Relaxed surfaces of La3Ba5Sb6 (P21)

Miller indices refer to the conventional cell with roughly a = 10.2 Å, b = 10.2 Å, c = 10.2 Å, beta = 89.5°. A slab's termination, or an adsorbate's site, needn't be the most stable one. Unless it was free, the lattice is the bulk crystal's, which may come from another functional.

A (112) slab (30 Ba, 18 La and 36 Sb atoms), relaxed in r2SCAN+rVV10 with the first 28 atoms held:
84
Lattice="14.3291 0 0 0.0938 17.7286 0 0 0 27.8858" pbc="T T F"
La 4.812 4.09 12.009
Ba 2.796 8.586 12.039
Ba 2.919 17.411 12.027
La 4.873 13.01 12.089
Ba 11.04 5.787 12.632
Ba 11.016 10.278 12.603
Ba 11.112 14.651 12.571
Ba 10.994 1.37 12.673
Sb 8.2 3.875 12.935
Sb 8.212 12.874 13.188
Sb 13.851 17.115 13.31
Sb 13.673 8.315 13.389
Sb 4.873 6.697 13.949
Sb 2.88 2.387 14.101
Ba 1.37 5.669 14.143
Ba 6.492 10.051 14.128
La 1.357 14.466 14.091
Sb 4.929 15.512 14.108
Ba 6.411 1.194 14.184
Sb 2.949 11.314 14.155
Sb 12.937 3.771 14.673
Sb 9.303 16.951 14.684
Sb 9.327 8.217 14.783
Sb 13.034 12.783 14.759
La 0.32 1.209 15.805
Ba 7.488 5.568 15.838
La 0.367 10.14 15.877
La 7.559 14.528 15.869
Ba 9.706 5.61 7.899
Ba 9.581 14.754 7.865
La 12.314 10.073 8.343
La 12.164 1.259 8.366
Ba 3.699 2.892 8.482
Ba 3.963 7.321 8.589
Ba 3.706 11.772 8.557
Ba 3.975 16.293 8.595
Sb 1.097 9.479 8.742
Sb 0.986 0.814 8.996
Sb 6.505 5.064 9.149
Sb 6.446 14.096 9.206
Sb 11.716 12.717 9.764
Sb 10.217 8.237 9.948
Sb 11.775 3.732 10.048
Ba 8.381 11.388 9.968
Ba 13.689 15.756 10.007
Sb 10.134 17.236 9.986
La 8.339 2.519 10.078
Ba 13.635 6.833 10.065
Sb 5.645 0.904 10.57
Sb 2.147 5.11 10.578
Sb 5.59 9.686 10.575
Sb 2.246 14.133 10.696
La 7.395 7.079 11.574
Ba 0.261 11.465 11.6
La 0.266 2.676 11.664
La 7.457 16.031 11.659
Ba 10.123 11.564 16.015
Ba 10.027 2.662 16.12
La 12.149 7.064 16.109
La 12.119 15.973 16.105
Sb 1.073 15.626 17.047
Ba 3.823 4.405 17.134
Ba 4.044 8.795 17.079
Ba 3.837 13.202 17.106
Ba 4.091 17.623 17.071
Sb 0.976 6.88 17.307
Sb 6.878 11.157 17.385
Sb 6.744 2.409 17.494
Sb 12.028 0.767 18.032
La 8.785 8.47 18.047
Sb 11.961 9.647 18.127
Sb 10.226 14.276 18.144
Sb 10.256 5.527 18.267
Ba 13.435 3.977 18.432
Ba 13.446 12.932 18.385
Ba 8.804 17.408 18.512
Sb 1.887 2.128 18.6
Sb 1.853 10.943 18.776
Sb 6.042 15.353 18.752
Sb 6.127 6.804 18.867
La 7.746 4.4 19.612
La 0.125 8.652 19.595
La 7.805 13.077 19.562
Ba 0.357 17.35 19.781

A (112) slab (30 Ba, 18 La and 36 Sb atoms), relaxed in r2SCAN+rVV10 with the first 29 atoms held:
84
Lattice="14.3291 0 0 0.0938 17.7286 0 0 0 29.2199" pbc="T T F"
La 0.32 1.209 13.031
Ba 7.488 5.568 13.063
La 0.367 10.14 13.103
La 7.559 14.528 13.095
La 12.12 15.949 13.343
Ba 10.01 2.717 13.373
La 12.087 7.141 13.423
Ba 10.134 11.542 13.361
Ba 3.901 4.409 13.937
Ba 3.997 8.781 13.906
Ba 3.973 13.229 14.007
Ba 4.019 17.646 13.966
Sb 1.179 15.735 14.269
Sb 1.097 7.004 14.522
Sb 6.737 11.246 14.644
Sb 6.558 2.446 14.723
Sb 12.088 0.828 15.283
La 8.571 8.597 15.425
Sb 12.143 9.643 15.442
Sb 10.189 14.246 15.435
Ba 13.706 4.182 15.463
Sb 10.163 5.445 15.489
Ba 13.719 13.054 15.518
Ba 8.678 17.528 15.478
Sb 2.188 11.081 16.018
Sb 5.917 15.63 16.007
Sb 2.212 2.348 16.117
Sb 5.919 6.914 16.094
La 7.629 13.068 17.139
Sb 2.293 14.22 8.174
Ba 0.379 11.583 8.882
Ba 2.787 8.515 9.203
Ba 2.595 17.422 9.178
La 4.867 13.184 9.535
La 5.186 4.251 9.643
Ba 10.997 14.713 9.776
Ba 10.91 5.926 9.895
Ba 10.937 10.389 9.881
Ba 11.153 1.471 9.955
Sb 8.286 3.639 10.098
Sb 8.207 12.706 10.41
Sb 13.726 8.358 10.46
Sb 13.75 17.022 10.617
Sb 3.152 2.383 11.253
Ba 1.253 5.526 11.285
Sb 4.725 6.759 11.283
Sb 2.986 11.23 11.335
La 1.339 14.475 11.332
Ba 6.528 0.954 11.388
Ba 6.555 9.918 11.375
Sb 4.794 15.578 11.455
Sb 12.995 12.708 11.828
Sb 12.8 3.855 11.939
Sb 9.446 16.962 11.94
Sb 9.436 8.237 12.069
La 7.59 4.342 17.142
La 0.41 8.694 17.145
Ba 0.454 17.4 17.074
La 5.052 1.238 17.446
Ba 3.011 5.728 17.356
La 5.049 10.143 17.445
Ba 3 14.524 17.444
Sb 8.357 9.929 18.306
Ba 11.308 11.694 18.341
Ba 11.194 16.356 18.286
Ba 11.254 2.97 18.414
Ba 11.055 7.376 18.443
Sb 8.215 0.942 18.686
Sb 14.09 5.296 18.716
Sb 13.982 14.257 18.841
Sb 5.159 12.688 19.278
La 1.672 2.599 19.353
Sb 4.848 3.821 19.439
Sb 3.13 8.428 19.436
Sb 3.259 17.385 19.581
Ba 6.373 15.83 19.693
Ba 6.443 7.267 19.764
Ba 1.792 11.566 19.823
Sb 13.304 9.548 20.033
Sb 13.328 0.912 20.132
Sb 9.057 5.106 20.054
La 7.328 2.825 20.895
La 0.712 7.254 20.859
La 0.733 16.271 20.911

A (121) slab (30 Ba, 18 La and 36 Sb atoms), relaxed in r2SCAN+rVV10 with the first 36 atoms held:
84
Lattice="14.5236 0 0 0.1029 17.4127 0 0 0 27.9423" pbc="T T F"
La 5.532 7.436 11.733
Ba 12.708 3.09 11.788
La 12.859 11.824 11.777
La 5.658 16.2 11.762
Ba 10.203 6.03 12.027
Ba 8.126 1.706 12.139
Ba 8.173 10.357 12.106
Ba 10.251 14.734 12.114
La 1.861 8.706 12.634
La 1.884 0.045 12.679
La 1.871 4.346 12.66
Ba 2.022 13.05 12.69
Sb 4.569 10.453 13.056
Sb 4.527 1.798 13.214
Sb 13.874 6.25 13.241
Sb 13.755 14.905 13.223
Ba 11.736 0.214 14.106
Ba 11.791 8.839 14.136
Ba 6.603 13.158 14.113
Ba 6.556 4.501 14.156
Sb 8.287 7.732 14.326
Sb 8.168 16.406 14.284
Sb 10.16 3.569 14.367
Sb 10.203 12.109 14.369
Sb 3.652 6.309 14.485
Sb 0.116 2.01 14.644
Sb 0.09 10.687 14.623
Sb 3.867 15.208 14.623
La 5.546 0.149 15.904
La 12.869 4.525 15.889
Ba 5.497 8.828 15.915
La 12.845 13.174 15.86
Ba 2.938 3.059 16.241
Ba 2.993 11.768 16.154
Ba 0.963 16.094 16.233
Ba 0.916 7.444 16.266
Ba 3.318 0.077 7.976
Ba 0.521 4.316 8.021
Ba 3.286 8.754 8.07
Ba 0.566 13.118 8.059
Ba 9.094 7.267 8.48
La 9.23 2.872 8.845
Sb 11.692 4.901 8.841
La 9.095 15.911 8.815
La 9.275 11.663 8.925
Sb 6.652 0.634 9.038
Sb 11.723 13.689 9.048
Sb 6.58 9.436 9.066
Ba 13.727 7.598 9.927
Ba 4.564 12.07 9.944
Ba 4.577 3.265 9.987
Ba 13.822 16.344 10
Sb 1.214 1.98 10.243
Sb 1.032 10.635 10.171
Sb 2.808 15.2 10.217
Sb 2.703 6.347 10.273
Sb 10.779 0.56 10.426
Sb 7.415 4.964 10.515
Sb 10.978 9.453 10.516
Sb 7.449 13.74 10.512
La 9.14 5.735 16.988
La 9.258 10.067 16.979
La 9.178 14.42 16.984
Ba 9.287 1.338 17.072
Sb 11.942 16.267 17.205
Sb 11.85 7.655 17.311
Sb 6.394 3.364 17.394
Sb 6.598 12.067 17.37
Sb 0.902 13.437 18.266
Sb 2.952 0.439 18.424
Ba 13.979 1.617 18.41
Sb 0.84 4.798 18.392
Sb 2.993 9.214 18.539
Ba 14.031 10.363 18.477
Sb 11.04 12.135 18.517
Ba 4.312 14.634 18.463
Ba 4.349 6.026 18.572
Sb 11.136 3.643 18.681
Sb 7.438 7.831 18.748
Sb 7.279 16.422 18.658
La 5.58 1.38 19.609
La 12.809 5.902 19.629
La 5.708 10.148 19.609
Ba 12.763 14.536 19.883

A (12-1) slab (30 Ba, 18 La and 36 Sb atoms), relaxed in r2SCAN+rVV10 with the first 31 atoms held:
84
Lattice="14.1363 0 0 -0.1057 17.7286 0 0 0 28.0946" pbc="T T F"
La 7.775 1.197 11.819
Ba 9.711 14.472 11.865
Ba 5.166 4.09 12.136
Ba 12.32 8.509 12.126
Ba 5.178 12.947 12.139
Ba 12.218 17.412 12.065
Sb 7.108 6.792 13.072
Sb 10.531 2.402 13.221
Sb 10.515 11.203 13.177
Sb 6.817 15.789 13.165
La 13.271 12.933 13.829
Sb 0.898 0.769 13.89
La 13.26 4.124 13.88
Sb 2.338 5.326 13.882
Ba 4.214 8.464 13.865
La 4.145 17.424 13.901
Sb 0.792 9.781 13.975
Sb 2.419 14.127 13.958
Sb 6.117 2.138 14.83
Sb 11.587 15.53 14.82
Sb 11.506 6.616 14.905
Sb 6.011 11.133 14.94
Ba 8.722 13.22 15.335
Ba 8.726 4.311 15.392
Ba 8.746 8.729 15.391
Ba 8.759 17.593 15.384
La 0.665 15.944 15.949
Ba 2.695 2.692 16.03
La 0.654 7.146 15.983
La 2.659 11.489 15.952
Ba 5.203 5.632 16.229
Ba 5.455 11.439 7.987
Ba 12.028 6.992 8.138
Ba 11.919 15.754 8.126
Ba 5.508 2.473 8.151
Sb 13.906 0.525 9.02
Sb 3.82 5.132 9.082
Sb 13.676 9.615 9.075
Sb 3.79 14.02 9.083
Ba 11.159 2.438 9.421
Sb 9.208 17.21 9.629
Sb 8.018 12.617 9.717
La 6.394 6.846 9.794
Sb 9.455 8.275 9.831
Sb 7.966 3.909 9.876
La 11.109 11.297 9.862
La 6.347 15.687 9.855
Sb 4.681 9.541 10.626
Ba 1.605 2.778 10.746
Ba 1.778 7.276 10.711
Ba 1.648 11.679 10.703
Sb 4.652 0.652 10.841
Sb 12.949 5.187 10.838
Sb 12.963 13.869 10.755
Ba 1.704 16.084 10.782
La 9.808 5.538 11.806
La 7.73 10.053 11.783
Ba 12.328 1.184 16.343
Ba 5.188 14.52 16.342
Ba 12.208 10.072 16.413
Sb 0.099 12.756 17.331
Sb 14.05 4 17.4
Sb 3.297 8.328 17.421
Sb 3.305 17.17 17.39
La 6.195 1.083 17.877
La 11.343 5.525 17.939
La 6.08 9.878 17.881
Sb 8.008 6.863 18.136
Ba 11.304 14.229 18.093
Sb 9.454 2.479 18.191
Sb 9.159 11.288 18.171
Sb 7.924 15.864 18.248
Sb 13.125 7.929 19.057
Sb 4.322 12.347 19.064
Sb 4.437 3.535 19.17
Sb 13.086 16.916 19.169
Ba 1.53 1.522 19.443
Ba 1.897 5.9 19.509
Ba 1.441 10.327 19.486
Ba 1.863 14.785 19.49
La 7.421 4.307 19.755
La 7.28 13.21 19.758
La 10.059 17.661 19.787
Ba 9.983 8.745 20.219

A (21-1) slab (30 Ba, 18 La and 36 Sb atoms), relaxed in r2SCAN+rVV10 with the first 32 atoms held:
84
Lattice="14.3811 0 0 -0.1886 17.4119 0 0 0 28.3127" pbc="T T F"
La 13.421 4.661 12.018
Ba 11.369 0.32 12.065
Ba 11.304 8.945 12.076
La 13.264 13.308 12.068
Ba 1.586 1.652 12.386
Ba 8.72 6.099 12.357
Ba 1.531 10.408 12.404
Ba 8.698 14.804 12.404
Sb 10.746 3.66 13.571
Sb 10.651 12.2 13.579
Sb 13.872 16.326 13.585
Sb 14.106 7.673 13.658
Sb 4.436 0.513 13.983
Sb 5.903 13.707 14.016
Sb 5.94 4.971 14.072
La 2.582 6.061 14.141
Sb 4.24 9.166 14.12
Ba 7.819 1.753 14.18
Ba 7.695 10.403 14.167
Ba 2.447 14.739 14.232
Sb 0.606 3.675 15.011
Sb 0.312 12.185 15.081
Sb 9.701 7.801 15.185
Sb 9.484 16.471 15.309
Ba 12.414 1.479 15.606
La 12.326 5.886 15.652
La 12.243 10.185 15.676
La 12.155 14.545 15.694
Ba 4.111 3.086 16.245
La 6.071 7.449 16.236
Ba 3.988 11.873 16.233
La 6.039 16.213 16.187
Ba 8.834 16.097 8.249
Ba 1.405 12.076 8.34
Ba 1.652 3.302 8.43
Ba 8.861 7.467 8.378
La 6.381 1.914 8.533
Sb 6.931 4.841 9.394
Sb 3.278 9.682 9.423
Sb 3.602 0.793 9.49
Sb 6.993 13.71 9.596
Ba 10.132 3.245 9.73
Ba 0.365 7.809 9.771
Sb 11.59 6.293 9.893
Sb 13.03 10.907 9.929
Ba 0.298 16.366 9.859
Sb 13.41 2.079 10
Sb 11.428 14.908 9.974
La 9.865 12.054 10.14
Sb 7.845 0.599 10.919
Sb 7.932 9.539 10.859
Sb 2.417 13.786 11.001
Ba 5.074 7.393 11.08
La 5.147 11.708 11.135
Sb 2.331 5.03 11.15
La 5 15.961 11.26
La 5.047 3.137 11.565
Ba 8.724 4.651 16.622
Ba 1.45 8.929 16.627
Ba 8.586 13.248 16.696
Ba 1.407 0.234 17.03
Sb 3.482 6.301 17.715
Sb 6.945 1.895 17.782
Sb 6.613 10.543 17.791
Sb 3.502 15.165 17.839
La 9.819 0.375 18.221
Sb 11.495 3.41 18.204
Sb 12.928 7.676 18.231
Sb 11.568 12.039 18.181
Sb 12.606 16.342 18.325
Ba 0.528 13.444 18.377
Ba 0.554 4.501 18.496
Ba 9.569 9.115 18.475
La 5.314 4.267 19.44
Sb 7.663 15.445 19.394
Sb 2.939 2.173 19.549
Sb 7.466 6.576 19.453
La 4.835 8.602 19.535
Sb 2.419 10.727 19.62
La 5.018 17.409 19.586
La 13.611 10.169 19.834
Ba 5.216 12.951 19.878
Ba 10.764 5.768 20.336
Ba 10.815 14.379 20.389

A (001) slab (20 Ba, 12 La and 24 Sb atoms), relaxed in r2SCAN+rVV10 with the first 30 atoms held:
56
Lattice="10.0968 0 0 0 10.1674 0 0 0 35.664" pbc="T T F"
Sb 3.497 0.119 12.616
Sb 6.05 5.203 12.882
Ba 6.585 1.84 13.497
La 2.932 3.265 13.495
Sb 9.91 2.625 13.913
La 9.09 5.782 14.513
Ba 0.435 9.467 14.634
Sb 7.204 8.684 15.148
Sb 2.196 6.24 15.25
La 5.378 5.792 15.97
Ba 3.969 9.473 15.996
Sb 4.634 2.64 16.512
Ba 7.909 1.768 17.116
Ba 1.369 3.291 17.167
Sb 8.321 5.104 17.597
Sb 0.952 0.02 18.067
Ba 1.363 6.852 18.548
Ba 7.903 8.374 18.497
Sb 4.638 7.724 19.152
La 3.894 0.708 19.694
Ba 5.304 4.389 19.668
Sb 7.076 1.156 20.414
Sb 2.068 3.6 20.516
Ba 8.837 4.383 21.03
La 0.183 0.698 21.152
Sb 9.459 7.709 21.751
Ba 2.687 6.923 22.167
La 6.34 8.349 22.169
Sb 3.222 0.119 22.782
Sb 5.775 5.203 23.048
Sb 1.345 10 8.086
Ba 8.184 8.921 8.168
Ba 1.93 6.755 8.294
Sb 5.084 7.697 9.153
La 4.064 0.577 9.538
Ba 5.564 4.401 9.594
Sb 7.289 1.32 10.171
Sb 2.397 3.604 10.274
La 0.435 0.669 10.945
Ba 9.195 4.329 10.896
Sb 9.721 7.679 11.444
Ba 2.953 6.94 12.006
La 6.648 8.323 11.974
Ba 6.32 1.856 23.658
La 2.624 3.239 23.69
Sb 9.648 2.595 24.22
La 8.837 5.753 24.719
Ba 0.078 9.412 24.768
Sb 6.875 8.688 25.39
Sb 1.984 6.404 25.493
La 5.209 5.661 26.126
Ba 3.708 9.485 26.07
Sb 4.188 2.613 26.511
Ba 7.342 1.672 27.37
Ba 1.088 3.837 27.496
Sb 7.927 4.916 27.578

A (100) slab (20 Ba, 12 La and 24 Sb atoms), relaxed in r2SCAN+rVV10 with the first 33 atoms held:
56
Lattice="10.1674 0 0 0 10.1705 0 0 0 35.9552" pbc="T T F"
Sb 6.24 2.161 12.2
Sb 3.6 7.428 12.215
La 3.265 0.386 12.889
Ba 6.923 9.062 12.878
Sb 0.119 9.663 13.429
Ba 9.473 2.859 13.993
La 0.708 6.557 14.018
Sb 2.64 3.356 14.672
Sb 7.724 5.995 14.747
La 5.792 2.795 15.4
Ba 4.389 6.493 15.426
Sb 5.203 9.86 15.989
Ba 1.84 0.29 16.541
La 8.349 8.965 16.53
Sb 8.684 1.924 17.204
Sb 1.156 7.191 17.219
Ba 1.768 3.872 17.962
Ba 8.374 5.252 17.993
Sb 5.104 4.342 18.386
Ba 4.383 7.759 18.996
La 5.782 1.237 19.072
Sb 7.709 8.464 19.637
Sb 2.625 0.615 19.875
La 0.698 7.842 20.44
Ba 9.467 1.32 20.516
Sb 0.02 4.737 21.126
Ba 3.291 3.827 21.519
Ba 6.852 5.207 21.55
Sb 6.24 1.888 22.293
Sb 3.6 7.155 22.308
La 3.265 0.114 22.982
Ba 6.923 8.789 22.971
Sb 0.119 9.39 23.523
Ba 8.606 6.024 7.926
Sb 5.68 4.488 8.4
Ba 4.446 7.752 8.847
La 5.573 1.472 9.25
Sb 7.704 8.991 9.361
Sb 2.59 0.628 9.683
Ba 9.47 1.751 10.18
La 0.693 8.273 10.647
Sb 10.108 5.135 10.924
Ba 3.152 4.099 11.156
Ba 6.799 5.466 11.528
Ba 9.581 2.545 24
La 0.789 6.303 24.058
Sb 2.674 3.343 25.005
Sb 7.699 5.565 25.04
La 5.937 2.464 25.429
Ba 4.287 6.429 25.797
Sb 5.137 9.655 25.78
La 8.452 8.666 26.317
Ba 1.938 0.43 26.869
Sb 8.629 1.487 27.107
Sb 1.1 7.377 27.117
Ba 9.793 4.515 27.684

A (101) slab (20 Ba, 12 La and 24 Sb atoms), relaxed in r2SCAN+rVV10 with the first 26 atoms held:
56
Lattice="10.1674 0 0 0 14.5236 0 0 0 29.8998" pbc="T T F"
La 5.782 1.861 12.163
La 0.708 9.198 12.226
Sb 2.625 0.855 12.309
Sb 7.724 8.287 12.36
Ba 6.923 11.791 13.147
Ba 1.768 4.526 13.196
Ba 4.389 8.173 13.194
Ba 9.467 0.916 13.259
Sb 5.104 4.569 13.827
Sb 0.119 11.84 13.961
Ba 8.374 5.497 14.178
La 3.265 12.859 14.194
Sb 6.24 0.09 14.932
Sb 1.156 7.429 14.968
Ba 3.291 2.022 15.722
La 8.349 9.184 15.706
Sb 5.203 10.203 15.939
Sb 0.02 2.95 16.072
Ba 4.383 6.603 16.641
Ba 6.852 2.993 16.704
Ba 9.473 13.87 16.706
Ba 1.84 10.251 16.753
Sb 2.64 13.755 17.54
Sb 7.709 6.664 17.591
La 0.698 5.658 17.737
La 5.792 12.845 17.674
Sb 0.869 0.289 8.165
Ba 3.081 9.152 8.628
La 8.292 1.671 8.806
Sb 5.328 2.821 8.998
Sb 10.163 10.038 9.137
Ba 4.185 14.069 9.314
Ba 9.421 6.729 9.526
Ba 2.007 3.081 9.628
Ba 6.947 10.367 9.673
La 0.591 12.833 10.537
Sb 2.571 6.541 10.581
Sb 7.536 13.826 10.613
La 5.735 5.417 10.691
Sb 8.791 3.714 11.215
Sb 3.649 11.132 11.384
Sb 8.733 10.91 18.516
Sb 3.707 3.805 18.685
La 0.651 2.102 19.209
Sb 7.655 0.978 19.319
Sb 2.452 8.217 19.287
La 5.674 9.209 19.363
Ba 1.863 11.675 20.227
Ba 7.091 4.438 20.271
Ba 4.337 0.79 20.373
Ba 9.268 7.974 20.586
Sb 5.079 12.005 20.763
Sb 0.244 4.698 20.902
La 3.208 5.849 21.094
Ba 8.165 12.89 21.272
Sb 5.953 7.23 21.735
